Relaxed structures from a DFT study of CH2NCHC adsorbed on Co/Si-terminated CoSi(100)

They can include metastable forms and reference structures, such as a clean host or a free molecule. Learned potentials proposed many of the starting structures, and made any amorphous part.

A slab (C3Co48H3NSi48), relaxed in rev-vdW-DF2 with the first 48 atoms held:
103
Lattice="12.4992 0 0 -3.1248 9.3744 0 0 0 25" pbc="T T F"
Co 0 2.219 6
Co 6.25 2.219 6
Co 3.125 5.344 6
Co 9.374 5.344 6
Co 0 8.469 6
Co 6.25 8.469 6
Si 0.983 0 6.055
Si 7.232 0 6.055
Si 4.107 3.125 6.055
Si 10.357 3.125 6.055
Si 0.983 6.25 6.055
Si 7.232 6.25 6.055
Si 4.687 0.58 6.874
Si 10.937 0.58 6.874
Co 2.468 1.562 6.929
Co 8.718 1.562 6.929
Si 1.562 3.704 6.874
Si 7.812 3.704 6.874
Co -0.657 4.687 6.929
Co 5.593 4.687 6.929
Si -1.562 6.829 6.874
Si 4.687 6.829 6.874
Co 2.468 7.812 6.929
Co 8.718 7.812 6.929
Co 4.687 2.468 8.21
Co 10.937 2.468 8.21
Co 1.562 5.593 8.21
Co 7.812 5.593 8.21
Co -1.562 8.718 8.21
Co 4.687 8.718 8.21
Si 0.58 1.562 8.264
Si 6.829 1.562 8.264
Si 3.704 4.687 8.264
Si 9.954 4.687 8.264
Si 0.58 7.812 8.264
Si 6.829 7.812 8.264
Co 5.344 0 9.139
Co 11.594 0 9.139
Si 3.125 0.983 9.084
Si 9.374 0.983 9.084
Co 2.219 3.125 9.139
Co 8.469 3.125 9.139
Si 0 4.107 9.084
Si 6.25 4.107 9.084
Co -0.906 6.25 9.139
Co 5.344 6.25 9.139
Si 3.125 7.232 9.084
Si 9.374 7.232 9.084
Co 0.009 2.21 10.441
Co 6.258 2.218 10.425
Co 3.13 5.335 10.422
Co 9.388 5.353 10.434
Co 0.022 8.463 10.412
Co 6.257 8.462 10.423
Si -2.129 9.354 10.449
Si 7.232 0.003 10.489
Si 4.105 3.126 10.489
Si 10.363 3.137 10.513
Si 0.989 6.25 10.48
Si 7.23 6.251 10.501
Si 4.697 0.576 11.297
Si 10.932 0.563 11.31
Co 2.493 1.535 11.29
Co 8.736 1.549 11.291
Si 1.55 3.699 11.334
Si 7.814 3.703 11.302
Co -0.645 4.675 11.338
Co 5.601 4.658 11.309
Si -1.558 6.826 11.285
Si 4.685 6.812 11.299
Co 2.492 7.792 11.304
Co 8.707 7.824 11.351
Co 4.718 2.49 12.614
Co 7.85 5.61 12.623
Co 1.634 5.653 12.604
Co -1.517 8.737 12.575
Co 4.735 8.739 12.61
Si 0.616 1.439 12.66
Co 10.995 2.41 12.654
Si 6.852 1.571 12.842
Si 3.714 4.646 12.841
Si 0.62 7.84 12.828
Si 6.84 7.776 12.837
Si 10.002 4.689 12.893
Si 9.376 0.953 13.425
Co 8.458 3.09 13.409
Co 5.316 6.189 13.402
Co -0.948 6.329 13.429
Co 2.226 9.336 13.396
Si 3.23 0.93 13.477
Co 2.202 3.038 13.454
Si 6.338 4.069 13.468
Si 3.221 7.205 13.476
Si 9.454 7.153 13.461
Si 0.099 4.423 13.604
Co 8.482 9.223 13.601
C 0.175 2.671 14.093
N 12.108 0.682 15.224
C -0.26 2.002 15.271
C 7.996 9.233 15.646
H 10.179 0.294 16.011
H 8.276 8.258 16.051
H -0.511 2.529 16.201

A slab (C3Co48H3NSi48), relaxed in rev-vdW-DF2 with the first 48 atoms held:
103
Lattice="12.4992 0 0 -3.1248 9.3744 0 0 0 25" pbc="T T F"
Co 0 2.219 6
Co 6.25 2.219 6
Co 3.125 5.344 6
Co 9.374 5.344 6
Co 0 8.469 6
Co 6.25 8.469 6
Si 0.983 0 6.055
Si 7.232 0 6.055
Si 4.107 3.125 6.055
Si 10.357 3.125 6.055
Si 0.983 6.25 6.055
Si 7.232 6.25 6.055
Si 4.687 0.58 6.874
Si 10.937 0.58 6.874
Co 2.468 1.562 6.929
Co 8.718 1.562 6.929
Si 1.562 3.704 6.874
Si 7.812 3.704 6.874
Co -0.657 4.687 6.929
Co 5.593 4.687 6.929
Si -1.562 6.829 6.874
Si 4.687 6.829 6.874
Co 2.468 7.812 6.929
Co 8.718 7.812 6.929
Co 4.687 2.468 8.21
Co 10.937 2.468 8.21
Co 1.562 5.593 8.21
Co 7.812 5.593 8.21
Co -1.562 8.718 8.21
Co 4.687 8.718 8.21
Si 0.58 1.562 8.264
Si 6.829 1.562 8.264
Si 3.704 4.687 8.264
Si 9.954 4.687 8.264
Si 0.58 7.812 8.264
Si 6.829 7.812 8.264
Co 5.344 0 9.139
Co 11.594 0 9.139
Si 3.125 0.983 9.084
Si 9.374 0.983 9.084
Co 2.219 3.125 9.139
Co 8.469 3.125 9.139
Si 0 4.107 9.084
Si 6.25 4.107 9.084
Co -0.906 6.25 9.139
Co 5.344 6.25 9.139
Si 3.125 7.232 9.084
Si 9.374 7.232 9.084
Co 0.007 2.212 10.426
Co 6.263 2.222 10.429
Co 3.13 5.341 10.418
Co 9.399 5.343 10.414
Co 0.009 8.468 10.425
Co 6.262 8.463 10.441
Si 0.981 0.001 10.493
Si 7.233 0.003 10.515
Si 4.106 3.125 10.493
Si 10.363 3.126 10.481
Si 7.244 6.231 10.455
Si 0.985 6.257 10.496
Si 4.691 0.579 11.292
Si 10.925 0.571 11.342
Co 2.475 1.538 11.31
Co 8.731 1.555 11.328
Si 1.563 3.693 11.3
Si 7.816 3.698 11.288
Co -0.636 4.67 11.302
Co 5.604 4.675 11.316
Si -1.552 6.829 11.303
Si 4.676 6.797 11.311
Co 2.484 7.786 11.321
Co 8.742 7.79 11.298
Co 4.727 2.499 12.61
Co 11.009 2.527 12.606
Co 1.607 5.612 12.614
Co 7.873 5.606 12.582
Co -1.529 8.743 12.62
Co 4.71 8.656 12.613
Si 6.885 7.683 12.689
Si 0.592 1.523 12.845
Si 3.719 4.68 12.823
Si 10.002 4.71 12.835
Si 6.876 1.577 12.892
Si 0.606 7.816 12.851
Co 2.201 3.069 13.404
Co 8.431 3.188 13.426
Co -0.9 6.212 13.407
Co 2.21 9.36 13.369
Si 3.225 0.949 13.46
Si 0.097 4.082 13.468
Si 6.327 4.066 13.479
Co 5.367 6.135 13.455
Si 9.475 7.188 13.488
Co 8.446 9.303 13.475
Si 9.477 1.262 13.582
Si 3.088 7.18 13.631
C 6.362 8.87 14.086
N 5.082 7.088 15.11
C 5.547 8.334 15.143
C 3.715 6.904 15.53
H 3.5 5.871 15.832
H 5.15 9.007 15.919
H 3.357 7.64 16.269

A slab (C3Co48H3NSi48), relaxed in rev-vdW-DF2 with the first 48 atoms held:
103
Lattice="12.4992 0 0 -3.1248 9.3744 0 0 0 25" pbc="T T F"
Co 0 2.219 6
Co 6.25 2.219 6
Co 3.125 5.344 6
Co 9.374 5.344 6
Co 0 8.469 6
Co 6.25 8.469 6
Si 0.983 0 6.055
Si 7.232 0 6.055
Si 4.107 3.125 6.055
Si 10.357 3.125 6.055
Si 0.983 6.25 6.055
Si 7.232 6.25 6.055
Si 4.687 0.58 6.874
Si 10.937 0.58 6.874
Co 2.468 1.562 6.929
Co 8.718 1.562 6.929
Si 1.562 3.704 6.874
Si 7.812 3.704 6.874
Co -0.657 4.687 6.929
Co 5.593 4.687 6.929
Si -1.562 6.829 6.874
Si 4.687 6.829 6.874
Co 2.468 7.812 6.929
Co 8.718 7.812 6.929
Co 4.687 2.468 8.21
Co 10.937 2.468 8.21
Co 1.562 5.593 8.21
Co 7.812 5.593 8.21
Co -1.562 8.718 8.21
Co 4.687 8.718 8.21
Si 0.58 1.562 8.264
Si 6.829 1.562 8.264
Si 3.704 4.687 8.264
Si 9.954 4.687 8.264
Si 0.58 7.812 8.264
Si 6.829 7.812 8.264
Co 5.344 0 9.139
Co 11.594 0 9.139
Si 3.125 0.983 9.084
Si 9.374 0.983 9.084
Co 2.219 3.125 9.139
Co 8.469 3.125 9.139
Si 0 4.107 9.084
Si 6.25 4.107 9.084
Co -0.906 6.25 9.139
Co 5.344 6.25 9.139
Si 3.125 7.232 9.084
Si 9.374 7.232 9.084
Co 0.011 2.22 10.428
Co 6.259 2.209 10.432
Co 9.381 5.335 10.425
Co 3.137 5.353 10.434
Co 0.004 8.462 10.42
Co 6.274 8.464 10.412
Si 4.123 9.351 10.447
Si 0.984 0.001 10.493
Si 4.11 3.137 10.505
Si 10.356 3.128 10.492
Si 7.237 6.248 10.483
Si 0.981 6.25 10.502
Si 4.679 0.561 11.307
Si 10.952 0.575 11.299
Co 2.486 1.545 11.303
Co 8.75 1.536 11.295
Si 1.568 3.701 11.305
Si 7.798 3.696 11.334
Co -0.648 4.657 11.316
Co 5.603 4.677 11.336
Si -1.562 6.813 11.303
Si 4.688 6.824 11.293
Co 2.465 7.816 11.338
Co 8.738 7.787 11.305
Si 6.855 1.434 12.633
Co 4.736 2.442 12.619
Co 10.973 2.49 12.619
Co 1.604 5.611 12.624
Co 7.877 5.642 12.609
Co -1.513 8.736 12.612
Co 4.739 8.736 12.572
Si 0.611 1.56 12.848
Si 6.871 7.83 12.827
Si 9.963 4.641 12.86
Si 3.749 4.696 12.896
Si 0.604 7.785 12.853
Co 8.441 3.025 13.442
Co 2.218 3.081 13.413
Co -0.924 6.189 13.405
Co 5.298 6.322 13.437
Co 8.478 9.33 13.398
Si 3.171 0.942 13.452
Si 9.48 0.923 13.475
Si 0.096 4.066 13.473
Si 3.195 7.205 13.482
Si 9.474 7.199 13.474
Co 2.215 9.285 13.523
Si 6.33 4.386 13.59
C 6.356 2.619 14.086
N 5.7 0.661 15.316
C 6.121 1.971 15.311
H 6.22 2.478 16.279
C 5.424 0.047 16.441
H 1.978 8.382 16.412
H 5.505 0.572 17.398

A slab (C3Co48H3NSi48), relaxed in rev-vdW-DF2 with the first 48 atoms held:
103
Lattice="12.4992 0 0 -3.1248 9.3744 0 0 0 25" pbc="T T F"
Co 0 2.219 6
Co 6.25 2.219 6
Co 3.125 5.344 6
Co 9.374 5.344 6
Co 0 8.469 6
Co 6.25 8.469 6
Si 0.983 0 6.055
Si 7.232 0 6.055
Si 4.107 3.125 6.055
Si 10.357 3.125 6.055
Si 0.983 6.25 6.055
Si 7.232 6.25 6.055
Si 4.687 0.58 6.874
Si 10.937 0.58 6.874
Co 2.468 1.562 6.929
Co 8.718 1.562 6.929
Si 1.562 3.704 6.874
Si 7.812 3.704 6.874
Co -0.657 4.687 6.929
Co 5.593 4.687 6.929
Si -1.562 6.829 6.874
Si 4.687 6.829 6.874
Co 2.468 7.812 6.929
Co 8.718 7.812 6.929
Co 4.687 2.468 8.21
Co 10.937 2.468 8.21
Co 1.562 5.593 8.21
Co 7.812 5.593 8.21
Co -1.562 8.718 8.21
Co 4.687 8.718 8.21
Si 0.58 1.562 8.264
Si 6.829 1.562 8.264
Si 3.704 4.687 8.264
Si 9.954 4.687 8.264
Si 0.58 7.812 8.264
Si 6.829 7.812 8.264
Co 5.344 0 9.139
Co 11.594 0 9.139
Si 3.125 0.983 9.084
Si 9.374 0.983 9.084
Co 2.219 3.125 9.139
Co 8.469 3.125 9.139
Si 0 4.107 9.084
Si 6.25 4.107 9.084
Co -0.906 6.25 9.139
Co 5.344 6.25 9.139
Si 3.125 7.232 9.084
Si 9.374 7.232 9.084
Co 0.004 2.214 10.414
Co 6.268 2.212 10.414
Co 3.133 5.338 10.424
Co 9.395 5.349 10.431
Co 6.247 8.457 10.407
Si 4.103 3.121 10.492
Si 10.358 3.137 10.481
Si 7.234 6.244 10.493
Si 0.98 6.257 10.492
Co 0.001 8.479 10.451
Si -2.135 9.371 10.522
Si 4.11 9.368 10.493
Si 4.718 0.566 11.283
Si 10.923 0.555 11.291
Co 8.738 1.528 11.311
Si 1.576 3.724 11.303
Si 7.819 3.684 11.3
Co 5.606 4.65 11.305
Co -0.639 4.687 11.3
Si 4.697 6.811 11.297
Si -1.56 6.852 11.326
Co 2.493 7.775 11.309
Co 8.741 7.785 11.32
Co 2.467 1.572 11.39
Co 4.748 2.467 12.587
Co 10.96 2.497 12.589
Co 1.598 5.62 12.617
Co 7.851 5.587 12.603
Co 4.751 8.726 12.611
Si 0.548 1.649 12.728
Si 6.877 1.55 12.847
Si 3.726 4.661 12.846
Si 9.995 4.668 12.847
Si 6.859 7.772 12.83
Co -1.477 8.832 12.753
Si 0.629 7.793 12.857
Co 8.478 3.059 13.405
Co -0.935 6.238 13.433
Co 5.337 6.179 13.398
Co 2.271 9.31 13.382
Co 8.491 9.267 13.415
Si 3.347 0.897 13.523
Si 9.492 0.924 13.471
Co 2.207 3.111 13.546
Si 0.053 4.115 13.48
Si 6.343 4.052 13.467
Si 9.446 7.147 13.508
Si 3.236 7.172 13.466
C 0.698 0.235 14.311
N 2.488 1.69 14.982
C 1.208 1.137 15.209
C 2.823 2.957 15.464
H 3.892 3.148 15.577
H 0.639 1.562 16.044
H 2.165 3.36 16.239

A slab (C3Co48H3NSi48), relaxed in rev-vdW-DF2 with the first 48 atoms held:
103
Lattice="12.4992 0 0 -3.1248 9.3744 0 0 0 25" pbc="T T F"
Co 0 2.219 6
Co 6.25 2.219 6
Co 3.125 5.344 6
Co 9.374 5.344 6
Co 0 8.469 6
Co 6.25 8.469 6
Si 0.983 0 6.055
Si 7.232 0 6.055
Si 4.107 3.125 6.055
Si 10.357 3.125 6.055
Si 0.983 6.25 6.055
Si 7.232 6.25 6.055
Si 4.687 0.58 6.874
Si 10.937 0.58 6.874
Co 2.468 1.562 6.929
Co 8.718 1.562 6.929
Si 1.562 3.704 6.874
Si 7.812 3.704 6.874
Co -0.657 4.687 6.929
Co 5.593 4.687 6.929
Si -1.562 6.829 6.874
Si 4.687 6.829 6.874
Co 2.468 7.812 6.929
Co 8.718 7.812 6.929
Co 4.687 2.468 8.21
Co 10.937 2.468 8.21
Co 1.562 5.593 8.21
Co 7.812 5.593 8.21
Co -1.562 8.718 8.21
Co 4.687 8.718 8.21
Si 0.58 1.562 8.264
Si 6.829 1.562 8.264
Si 3.704 4.687 8.264
Si 9.954 4.687 8.264
Si 0.58 7.812 8.264
Si 6.829 7.812 8.264
Co 5.344 0 9.139
Co 11.594 0 9.139
Si 3.125 0.983 9.084
Si 9.374 0.983 9.084
Co 2.219 3.125 9.139
Co 8.469 3.125 9.139
Si 0 4.107 9.084
Si 6.25 4.107 9.084
Co -0.906 6.25 9.139
Co 5.344 6.25 9.139
Si 3.125 7.232 9.084
Si 9.374 7.232 9.084
Co 0.007 2.213 10.423
Co 6.272 2.213 10.411
Si 4.121 3.105 10.449
Co 3.134 5.335 10.441
Co 9.383 5.342 10.425
Co 0.013 8.478 10.434
Co 6.255 8.46 10.422
Si 0.981 0.001 10.501
Si 7.238 0.001 10.48
Si 10.357 3.127 10.489
Si 0.989 6.261 10.513
Si 7.23 6.251 10.489
Si 4.692 0.577 11.285
Si 10.934 0.562 11.299
Co 8.741 1.543 11.304
Si 1.558 3.687 11.31
Si 7.822 3.701 11.297
Co -0.638 4.674 11.292
Co 5.618 4.66 11.29
Si -1.56 6.827 11.302
Si 4.675 6.824 11.334
Co 2.48 7.799 11.338
Co 8.726 7.783 11.309
Co 2.458 1.574 11.351
Co 4.733 2.487 12.575
Co 10.985 2.489 12.61
Co 7.843 5.615 12.614
Co -1.524 8.734 12.623
Co 4.759 8.778 12.604
Si 3.741 4.563 12.66
Co 1.62 5.535 12.654
Si 0.591 1.526 12.838
Si 6.87 1.59 12.829
Si 9.977 4.695 12.842
Si 6.839 7.771 12.841
Si 0.627 7.813 12.892
Co 5.302 0.079 13.428
Co 8.476 3.086 13.396
Si 0.002 4.077 13.426
Co -0.916 6.214 13.41
Co 8.441 9.313 13.402
Si 3.205 0.902 13.46
Si 9.471 0.955 13.476
Si 6.355 4.055 13.477
Co 5.327 6.163 13.454
Si 9.463 7.193 13.468
Co 2.234 2.973 13.602
Si 3.224 7.547 13.604
C 3.3 5.796 14.093
N 2.738 3.807 15.222
C 2.869 5.125 15.273
C 1.758 2.975 15.648
H 2.049 2.002 16.05
H 0.815 3.401 16.018
H 2.621 5.651 16.205
